Mg4Cd5HgTe10 (C222)

Mg4Cd5HgTe10 was modelled from Mg2Cd3Se5 (I-4m2; itself a constructed crystal) by replacing Se by Te, then replacing 16.7% of the Cd by Hg in an ordered pattern.

Structure relaxed by HSE06 in a DFT program. Also run on that structure: the hybrid HISS. Relaxed separately: r2SCAN and the machine-learned potential PET-MAD-S 1.6.

Computing times, on virtual CPUs of a shared AMD EPYC server
Method | k-points | One run
HSE06 | 3×4×3 | 2.3 min on 8 CPUs
r2SCAN | 3×4×3 | 2.5 min on 4 CPUs
HISS | 2×2×2 | 72 s on 4 CPUs
PET-MAD-S 1.6 | n/a | under 1 s on 1 CPU
One run is the wall time to compute the 20-atom cell from scratch, at fixed geometry with those k-points, plus any analysis of its bands, orbitals and charges, which differs between methods.

Spin-orbit coupling is left out of the properties listed below, though the crystal holds Hg and Te. HISS is a doubly range-separated hybrid on PBE, with exact exchange only at middle range.

The crystal is orthorhombic, C222 (No. 21), with a = 6.533 Å, b = 32.508 Å, c = 6.533 Å. Its sites are Mg 4g (0, 0.4004, 0), 4h (0, 0.0996, 1/2); Te 4k (1/4, 1/4, 0.250), 8l (0.250, 0.0510, 0.250), 8l (0.250, 0.6483, 0.250); Hg 2a (0, 0, 0); Cd 2c (0, 1/2, 1/2), 4g (0, 0.1992, 0), 4h (0, 0.3007, 1/2). Mg has 4 Te at 2.80 Å; Cd has 4 Te at 2.84 Å; Hg has 4 Te at 2.85 Å.

Property | Method and value
Band gap (eV) | HSE06 gives 1.91, r2SCAN gives 1.57, HISS gives 2.25
Formation energy (eV/atom) | HSE06 gives −0.742, r2SCAN gives −0.724, PET-MAD-S 1.6 gives −0.749
Volume per atom (Å³) | HSE06 gives 34.69, r2SCAN gives 34.68, PET-MAD-S 1.6 gives 34.59
Bulk modulus (GPa) | PET-MAD-S 1.6 gives 37
Harmonic-mean electron mass (m_e) | r2SCAN gives 0.138
Harmonic-mean hole mass (m_e) | r2SCAN gives 0.31

In HSE06 the gap is direct in this ordered cell. PBEsol in a DFT program disagrees on the formation energy, giving −0.532 eV/atom.

At 0 K, PET-MAD-S 1.6 finds no imaginary vibration in a supercell of 80 atoms.